Relaxed structures from a DFT study of Mg on Co's site at the prismatic ⟨a⟩ edge dislocation in Co (P63/mmc)

They can include metastable forms and reference structures, such as a clean host or a free molecule. Learned potentials proposed many of the starting structures, and made any amorphous part.

The defect in the dipole's cell (Co647Mg, net moment 1070.4 μB), relaxed in RPBE with the first 416 atoms held:
648
Lattice="34.2018 0 0 1.196 26.1624 0 0 0 8.156" pbc="T T T"
Co 30.947 1.248 0.001
Co 15.282 1.448 0.001
Co 33.582 1.363 0.001
Co 2.027 1.491 0.001
Co 4.681 1.609 0.001
Co 12.645 1.569 0.001
Co 7.336 1.68 0.001
Co 10.004 1.654 0.001
Co 29.584 3.343 0.001
Co 19.279 3.416 0.001
Co 32.184 3.433 0.001
Co 0.604 3.548 0.001
Co 16.681 3.523 0.001
Co 14.055 3.643 0.001
Co 3.256 3.677 0.001
Co 5.948 3.788 0.001
Co 8.689 3.794 0.001
Co 11.393 3.764 0.001
Co 20.625 5.539 0.001
Co 23.17 5.476 0.001
Co 25.712 5.454 0
Co 28.258 5.478 0
Co 30.814 5.542 0
Co 18.069 5.632 0.001
Co 33.387 5.639 0
Co 15.489 5.74 0.001
Co 1.791 5.756 0
Co 4.462 5.893 0
Co 12.86 5.859 0.001
Co 7.307 5.96 0.001
Co 10.089 5.976 0.001
Co 24.451 7.643 0
Co 26.961 7.641 0
Co 21.945 7.691 0.001
Co 29.471 7.686 0
Co 19.448 7.778 0.001
Co 31.973 7.774 0
Co 16.964 7.889 0.001
Co 34.456 7.896 0.001
Co 14.511 8.026 0.001
Co 2.693 8.055 0.001
Co 12.108 8.194 0.001
Co 5.075 8.252 0.001
Co 7.418 8.374 0.002
Co 9.756 8.363 0.001
Co 25.699 9.824 0
Co 28.177 9.848 0
Co 20.755 9.941 0.001
Co 23.222 9.857 0
Co 30.647 9.928 0
Co 33.101 10.05 0.001
Co 18.301 10.056 0.001
Co 1.332 10.203 0.001
Co 15.864 10.191 0.001
Co 13.442 10.341 0.001
Co 3.75 10.373 0.001
Co 6.172 10.517 0.001
Co 11.025 10.488 0.001
Co 8.597 10.565 0.001
Co 31.811 12.207 0.001
Co 17.148 12.363 0.001
Co 34.24 12.359 0.001
Co 2.466 12.515 0.001
Co 14.72 12.501 0.001
Co 4.905 12.645 0.001
Co 12.286 12.629 0.001
Co 7.365 12.718 0.001
Co 9.833 12.71 0.001
Co 32.974 14.515 0.001
Co 1.202 14.665 0.001
Co 3.648 14.791 0.001
Co 13.531 14.785 0.001
Co 6.114 14.875 0.001
Co 8.594 14.902 0.001
Co 11.071 14.87 0.001
Co 34.119 16.813 0.001
Co 2.369 16.935 0.001
Co 14.794 16.94 0.001
Co 4.845 17.024 0.001
Co 12.322 17.026 0.001
Co 7.337 17.072 0.001
Co 9.833 17.072 0.001
Co 1.031 19.062 0.001
Co 3.535 19.158 0.001
Co 6.054 19.223 0.001
Co 8.577 19.248 0.001
Co 11.097 19.229 0.001
Co 13.61 19.169 0.001
Co 2.163 21.256 0.001
Co 4.732 21.344 0.001
Co 7.291 21.399 0.001
Co 9.845 21.406 0.001
Co 12.396 21.365 0.001
Co 34.966 23.315 0.001
Co 3.377 23.429 0.001
Co 5.975 23.517 0.001
Co 11.141 23.542 0.001
Co 13.726 23.47 0.001
Co 8.561 23.56 0.001
Co 33.546 25.354 0.001
Co 1.986 25.481 0.001
Co 15.089 25.548 0.001
Co 4.62 25.599 0.001
Co 12.473 25.646 0.001
Co 7.243 25.683 0.001
Co 9.857 25.705 0.001
Co 32.291 0.679 2.04
Co 0.731 0.806 2.04
Co 3.376 0.924 2.04
Co 13.939 0.867 2.04
Co 6.025 1.021 2.04
Co 8.662 1.047 2.04
Co 11.309 0.97 2.04
Co 30.901 2.732 2.04
Co 17.96 2.802 2.04
Co 33.513 2.845 2.04
Co 15.352 2.922 2.04
Co 1.942 2.969 2.04
Co 12.724 3.042 2.04
Co 4.597 3.087 2.04
Co 10.064 3.137 2.04
Co 7.308 3.195 2.04
Co 21.884 4.802 2.04
Co 24.435 4.759 2.039
Co 26.988 4.764 2.04
Co 29.547 4.817 2.04
Co 19.329 4.884 2.04
Co 32.116 4.905 2.04
Co 0.498 5.011 2.04
Co 16.766 4.986 2.04
Co 3.113 5.12 2.04
Co 14.178 5.092 2.04
Co 5.794 5.2 2.04
Co 8.76 5.176 2.04
Co 11.54 5.184 2.04
Co 23.183 6.936 2.039
Co 25.704 6.915 2.039
Co 28.227 6.94 2.039
Co 20.671 6.998 2.04
Co 30.746 7.003 2.039
Co 18.172 7.089 2.04
Co 33.251 7.098 2.04
Co 1.523 7.213 2.04
Co 15.695 7.195 2.04
Co 3.937 7.349 2.04
Co 13.263 7.314 2.04
Co 10.896 7.438 2.04
Co 6.281 7.463 2.041
Co 8.582 7.479 2.041
Co 21.96 9.141 2.04
Co 24.448 9.093 2.039
Co 26.944 9.091 2.039
Co 29.437 9.137 2.039
Co 19.489 9.227 2.04
Co 31.914 9.225 2.04
Co 17.037 9.339 2.04
Co 34.367 9.346 2.04
Co 2.593 9.495 2.04
Co 14.605 9.47 2.04
Co 12.192 9.616 2.04
Co 5.001 9.655 2.04
Co 9.791 9.741 2.04
Co 7.399 9.761 2.041
Co 30.635 11.369 2.039
Co 18.31 11.501 2.04
Co 33.081 11.494 2.04
Co 1.31 11.644 2.04
Co 15.879 11.634 2.04
Co 3.734 11.798 2.04
Co 13.454 11.774 2.04
Co 6.161 11.919 2.04
Co 11.028 11.897 2.04
Co 8.596 11.958 2.04
Co 34.246 13.8 2.04
Co 14.705 13.942 2.04
Co 2.472 13.952 2.04
Co 4.911 14.076 2.04
Co 7.362 14.142 2.04
Co 9.819 14.136 2.04
Co 12.267 14.062 2.04
Co 1.183 16.109 2.04
Co 3.635 16.233 2.04
Co 13.528 16.227 2.04
Co 6.105 16.314 2.04
Co 8.584 16.34 2.04
Co 11.061 16.309 2.04
Co 2.308 18.386 2.04
Co 4.811 18.475 2.04
Co 7.321 18.523 2.04
Co 9.83 18.522 2.04
Co 12.336 18.475 2.04
Co 35.093 20.521 2.04
Co 3.465 20.619 2.04
Co 13.654 20.628 2.04
Co 6.022 20.685 2.04
Co 8.568 20.71 2.04
Co 11.11 20.689 2.04
Co 2.094 22.727 2.04
Co 4.695 22.818 2.04
Co 12.416 22.836 2.04
Co 7.276 22.873 2.04
Co 9.846 22.879 2.04
Co 34.897 24.797 2.04
Co 3.33 24.912 2.04
Co 5.953 25.005 2.04
Co 8.555 25.049 2.04
Co 11.148 25.03 2.04
Co 13.756 24.95 2.04
Co 30.947 1.248 4.079
Co 15.282 1.448 4.079
Co 33.582 1.363 4.079
Co 2.027 1.491 4.079
Co 4.681 1.609 4.079
Co 12.645 1.569 4.079
Co 7.336 1.68 4.079
Co 10.004 1.654 4.079
Co 29.584 3.343 4.079
Co 19.279 3.416 4.079
Co 32.184 3.433 4.079
Co 0.604 3.548 4.078
Co 16.681 3.523 4.079
Co 14.055 3.643 4.079
Co 3.256 3.677 4.079
Co 5.948 3.788 4.079
Co 8.689 3.794 4.079
Co 11.393 3.764 4.079
Co 20.625 5.539 4.079
Co 23.17 5.476 4.079
Co 25.712 5.454 4.078
Co 28.258 5.478 4.078
Co 30.814 5.542 4.078
Co 18.069 5.632 4.079
Co 33.387 5.639 4.078
Co 15.489 5.74 4.079
Co 1.791 5.756 4.078
Co 4.462 5.893 4.078
Co 12.86 5.859 4.079
Co 7.307 5.96 4.079
Co 10.089 5.976 4.079
Co 24.451 7.643 4.078
Co 26.961 7.641 4.078
Co 21.945 7.691 4.079
Co 29.471 7.686 4.078
Co 19.448 7.778 4.079
Co 31.973 7.774 4.078
Co 16.964 7.889 4.079
Co 34.456 7.897 4.079
Co 14.511 8.026 4.079
Co 2.693 8.055 4.079
Co 12.108 8.194 4.079
Co 5.075 8.252 4.079
Co 7.418 8.374 4.08
Co 9.756 8.363 4.079
Co 25.699 9.824 4.078
Co 28.177 9.848 4.078
Co 20.755 9.941 4.079
Co 23.222 9.857 4.078
Co 30.647 9.928 4.078
Co 33.101 10.05 4.079
Co 18.301 10.056 4.079
Co 1.332 10.203 4.079
Co 15.864 10.191 4.079
Co 13.442 10.341 4.079
Co 3.75 10.373 4.079
Co 6.172 10.517 4.079
Co 11.025 10.488 4.079
Co 8.597 10.565 4.079
Co 31.811 12.207 4.079
Co 17.148 12.363 4.079
Co 34.24 12.359 4.079
Co 2.466 12.515 4.079
Co 14.72 12.501 4.079
Co 4.905 12.645 4.079
Co 12.286 12.629 4.079
Co 7.365 12.718 4.079
Co 9.833 12.71 4.079
Co 32.974 14.515 4.079
Co 1.202 14.665 4.079
Co 3.648 14.791 4.079
Co 13.531 14.785 4.079
Co 6.114 14.875 4.079
Co 8.594 14.902 4.079
Co 11.071 14.87 4.079
Co 34.119 16.813 4.079
Co 2.369 16.935 4.079
Co 14.794 16.94 4.079
Co 4.845 17.024 4.079
Co 12.322 17.026 4.079
Co 7.337 17.072 4.079
Co 9.833 17.072 4.079
Co 1.031 19.062 4.079
Co 3.535 19.158 4.079
Co 6.054 19.223 4.079
Co 8.577 19.248 4.079
Co 11.097 19.229 4.079
Co 13.61 19.169 4.079
Co 2.163 21.256 4.079
Co 4.732 21.344 4.079
Co 7.291 21.399 4.079
Co 9.845 21.406 4.079
Co 12.396 21.365 4.079
Co 34.966 23.315 4.079
Co 3.377 23.429 4.079
Co 5.975 23.517 4.079
Co 11.141 23.542 4.079
Co 13.726 23.47 4.079
Co 8.561 23.56 4.079
Co 33.546 25.354 4.079
Co 1.986 25.481 4.079
Co 15.089 25.548 4.079
Co 4.62 25.599 4.079
Co 12.473 25.646 4.079
Co 7.243 25.683 4.079
Co 9.857 25.705 4.079
Co 32.291 0.679 6.118
Co 0.731 0.806 6.118
Co 3.376 0.924 6.118
Co 13.939 0.867 6.118
Co 6.025 1.021 6.118
Co 8.662 1.047 6.118
Co 11.309 0.97 6.118
Co 30.901 2.732 6.118
Co 17.96 2.802 6.118
Co 33.513 2.845 6.118
Co 15.352 2.922 6.118
Co 1.942 2.969 6.118
Co 12.724 3.042 6.118
Co 4.597 3.087 6.118
Co 10.064 3.137 6.118
Co 7.308 3.195 6.118
Co 21.884 4.802 6.118
Co 24.435 4.759 6.117
Co 26.988 4.764 6.118
Co 29.547 4.817 6.118
Co 19.329 4.884 6.118
Co 32.116 4.905 6.118
Co 0.498 5.011 6.118
Co 16.766 4.986 6.118
Co 3.113 5.12 6.118
Co 14.178 5.092 6.118
Co 5.794 5.2 6.118
Co 8.76 5.176 6.118
Co 11.54 5.184 6.118
Co 23.183 6.936 6.117
Co 25.704 6.915 6.117
Co 28.227 6.94 6.117
Co 20.671 6.998 6.118
Co 30.746 7.003 6.117
Co 18.172 7.089 6.118
Co 33.251 7.098 6.118
Co 1.523 7.213 6.118
Co 15.695 7.195 6.118
Co 3.937 7.349 6.118
Co 13.263 7.314 6.118
Co 10.896 7.438 6.118
Co 6.281 7.463 6.119
Co 8.582 7.479 6.119
Co 21.96 9.141 6.118
Co 24.448 9.093 6.117
Co 26.944 9.091 6.117
Co 29.437 9.137 6.117
Co 19.489 9.227 6.118
Co 31.914 9.225 6.118
Co 17.037 9.339 6.118
Co 34.367 9.346 6.118
Co 2.593 9.495 6.118
Co 14.605 9.47 6.118
Co 12.192 9.616 6.118
Co 5.001 9.655 6.118
Co 9.791 9.741 6.118
Co 7.399 9.761 6.119
Co 30.635 11.369 6.117
Co 18.31 11.501 6.118
Co 33.081 11.494 6.118
Co 1.31 11.644 6.118
Co 15.879 11.634 6.118
Co 3.734 11.798 6.118
Co 13.454 11.774 6.118
Co 6.161 11.919 6.118
Co 11.028 11.897 6.118
Co 8.596 11.958 6.118
Co 34.246 13.8 6.118
Co 14.705 13.942 6.118
Co 2.472 13.952 6.118
Co 4.911 14.076 6.118
Co 7.362 14.142 6.118
Co 9.819 14.136 6.118
Co 12.267 14.062 6.118
Co 1.183 16.109 6.118
Co 3.635 16.233 6.118
Co 13.528 16.227 6.118
Co 6.105 16.314 6.118
Co 8.584 16.34 6.118
Co 11.061 16.309 6.118
Co 2.308 18.386 6.118
Co 4.811 18.475 6.118
Co 7.321 18.523 6.118
Co 9.83 18.522 6.118
Co 12.336 18.475 6.118
Co 35.093 20.521 6.118
Co 3.465 20.619 6.118
Co 13.654 20.628 6.118
Co 6.022 20.685 6.118
Co 8.568 20.71 6.118
Co 11.11 20.689 6.118
Co 2.094 22.727 6.118
Co 4.695 22.818 6.118
Co 12.416 22.836 6.118
Co 7.276 22.873 6.118
Co 9.846 22.879 6.118
Co 34.897 24.797 6.118
Co 3.33 24.912 6.118
Co 5.953 25.005 6.118
Co 8.555 25.049 6.118
Co 11.148 25.03 6.118
Co 13.756 24.95 6.118
Co 23.135 1.11 0
Co 25.719 1.106 0.001
Co 20.546 1.189 0.001
Co 28.342 1.182 0.002
Co 17.915 1.323 0.002
Co 21.864 3.321 0.001
Co 24.427 3.28 0.001
Co 26.995 3.291 0.001
Co 24.465 12.024 0
Co 26.923 12.022 0
Co 22.015 12.095 0.001
Co 29.372 12.092 0
Co 19.577 12.219 0.001
Co 25.684 14.203 0.001
Co 23.248 14.251 0.002
Co 28.118 14.256 -0.001
Co 20.823 14.381 0
Co 30.546 14.372 0
Co 18.399 14.527 0.001
Co 15.971 14.665 0.001
Co 24.471 16.401 0.009
Co 29.269 16.526 0.001
Co 19.662 16.687 0.002
Co 31.683 16.667 0.001
Co 17.236 16.825 0.001
Co 23.323 18.716 0.042
Co 25.631 18.671 0.025
Co 32.753 18.94 0.001
Co 18.558 18.97 0.001
Co 16.095 19.081 0.001
Co 26.035 20.96 0.044
Co 28.628 20.968 0.003
Co 31.222 21.043 0.001
Co 20.056 21.069 0.001
Co 33.797 21.147 0.001
Co 17.494 21.187 0.001
Co 14.943 21.288 0.001
Co 21.529 23.119 0.011
Co 27.132 23.056 0.012
Co 29.754 23.111 0.003
Co 32.361 23.203 0.001
Co 18.91 23.252 0.003
Co 16.312 23.372 0.001
Co 23.022 25.114 0.002
Co 25.629 25.072 0.002
Co 28.313 25.192 0.001
Co 20.346 25.295 0.001
Co 30.932 25.262 0.002
Co 17.71 25.43 0.001
Co 22.619 20.953 0.051
Co 24.424 0.436 2.04
Co 21.823 0.48 2.04
Co 27.051 0.499 2.04
Co 19.197 0.613 2.04
Co 29.666 0.576 2.04
Co 16.569 0.746 2.04
Co 23.136 2.608 2.04
Co 25.711 2.599 2.04
Co 20.558 2.682 2.04
Co 28.303 2.657 2.04
Co 23.212 11.292 2.039
Co 25.691 11.262 2.039
Co 28.17 11.29 2.039
Co 20.75 11.376 2.04
Co 24.445 13.448 2.039
Co 26.915 13.449 2.039
Co 21.988 13.527 2.039
Co 29.372 13.524 2.039
Co 19.554 13.657 2.04
Co 31.811 13.651 2.04
Co 17.129 13.801 2.04
Co 25.661 15.597 2.039
Co 23.232 15.662 2.039
Co 28.093 15.66 2.039
Co 20.814 15.808 2.04
Co 30.515 15.802 2.039
Co 18.399 15.968 2.04
Co 32.943 15.958 2.04
Co 15.971 16.108 2.04
Co 24.469 17.809 2.039
Co 26.815 17.779 2.039
Co 22.109 17.932 2.039
Co 29.166 17.944 2.039
Co 19.727 18.131 2.04
Co 31.568 18.108 2.04
Co 17.293 18.274 2.04
Co 34.023 18.259 2.04
Co 14.823 18.388 2.04
Co 27.204 20.138 2.04
Co 21.363 20.271 2.04
Co 24.321 20.281 2.04
Co 29.908 20.269 2.04
Co 18.761 20.421 2.04
Co 32.523 20.393 2.04
Co 16.197 20.535 2.04
Co 22.891 22.398 2.04
Co 25.718 22.373 2.04
Co 28.421 22.381 2.04
Co 20.206 22.518 2.04
Co 31.064 22.486 2.04
Co 17.588 22.646 2.04
Co 33.686 22.611 2.04
Co 14.996 22.755 2.04
Co 24.313 24.443 2.04
Co 27 24.509 2.04
Co 21.637 24.587 2.04
Co 29.634 24.57 2.04
Co 18.995 24.721 2.04
Co 32.263 24.675 2.04
Co 16.37 24.846 2.04
Co 23.323 18.716 4.037
Co 22.618 20.953 4.03
Co 26.035 20.96 4.036
Co 23.135 1.11 4.079
Co 25.719 1.106 4.079
Co 20.546 1.189 4.079
Co 28.342 1.182 4.078
Co 17.915 1.323 4.078
Co 21.864 3.321 4.079
Co 24.427 3.28 4.078
Co 26.995 3.291 4.079
Co 24.465 12.024 4.078
Co 26.923 12.022 4.078
Co 22.015 12.095 4.078
Co 29.372 12.092 4.078
Co 19.577 12.219 4.079
Co 25.684 14.203 4.077
Co 23.248 14.251 4.076
Co 28.118 14.256 4.079
Co 20.823 14.381 4.08
Co 30.546 14.372 4.079
Co 18.399 14.527 4.079
Co 15.971 14.665 4.079
Co 24.471 16.4 4.068
Co 26.865 16.417 4.081
Co 22.072 16.53 4.081
Co 29.268 16.526 4.077
Co 19.661 16.687 4.077
Co 31.683 16.668 4.079
Co 17.236 16.825 4.079
Co 25.63 18.671 4.052
Co 27.952 18.706 4.082
Co 20.972 18.829 4.087
Co 30.323 18.819 4.08
Co 32.753 18.94 4.079
Co 18.558 18.97 4.079
Co 16.095 19.081 4.079
Co 28.628 20.968 4.077
Co 31.222 21.043 4.079
Co 20.056 21.069 4.079
Co 33.797 21.147 4.079
Co 17.494 21.187 4.079
Co 14.943 21.288 4.079
Co 24.314 22.817 4.117
Co 21.529 23.119 4.069
Co 27.132 23.056 4.068
Co 29.754 23.111 4.077
Co 32.361 23.203 4.079
Co 18.91 23.252 4.077
Co 16.312 23.372 4.079
Co 23.023 25.115 4.078
Co 25.629 25.071 4.077
Co 28.313 25.191 4.079
Co 20.346 25.295 4.079
Co 30.932 25.262 4.078
Co 17.71 25.43 4.079
Co 24.428 0.441 6.118
Co 21.821 0.483 6.118
Co 27.058 0.509 6.118
Co 19.191 0.62 6.118
Co 29.668 0.578 6.118
Co 16.567 0.748 6.118
Co 23.136 2.609 6.118
Co 25.711 2.602 6.118
Co 20.558 2.683 6.118
Co 28.305 2.659 6.118
Co 23.212 11.291 6.117
Co 25.691 11.261 6.117
Co 28.17 11.29 6.117
Co 20.749 11.376 6.118
Co 24.445 13.446 6.117
Co 26.916 13.447 6.117
Co 21.986 13.522 6.117
Co 29.371 13.526 6.117
Co 19.554 13.659 6.118
Co 31.811 13.651 6.118
Co 17.129 13.801 6.118
Co 23.231 15.646 6.117
Co 25.662 15.588 6.117
Co 28.089 15.668 6.117
Co 20.818 15.815 6.118
Co 30.513 15.803 6.117
Co 18.402 15.969 6.118
Co 32.942 15.959 6.118
Co 15.972 16.108 6.118
Co 24.46 17.733 6.117
Co 26.792 17.808 6.117
Co 29.16 17.942 6.117
Co 22.133 17.957 6.118
Co 19.731 18.128 6.118
Co 31.565 18.109 6.118
Co 17.295 18.273 6.118
Co 34.023 18.258 6.118
Co 14.823 18.388 6.118
Co 27.245 20.173 6.119
Co 21.362 20.302 6.117
Mg 24.316 20.281 6.118
Co 29.909 20.271 6.118
Co 18.764 20.421 6.118
Co 32.525 20.393 6.118
Co 16.197 20.535 6.118
Co 25.818 22.432 6.117
Co 28.441 22.392 6.118
Co 20.185 22.527 6.118
Co 22.809 22.46 6.118
Co 31.068 22.487 6.118
Co 17.585 22.646 6.118
Co 33.687 22.611 6.118
Co 14.995 22.754 6.118
Co 24.316 24.46 6.118
Co 27.015 24.523 6.118
Co 21.626 24.597 6.118
Co 29.642 24.575 6.118
Co 18.989 24.724 6.118
Co 32.265 24.676 6.118
Co 16.369 24.847 6.118
Co 20.972 18.829 8.148
Co 24.314 22.817 8.119
Co 26.865 16.417 8.152
Co 22.072 16.531 8.153
Co 27.952 18.706 8.152
Co 30.323 18.819 8.155
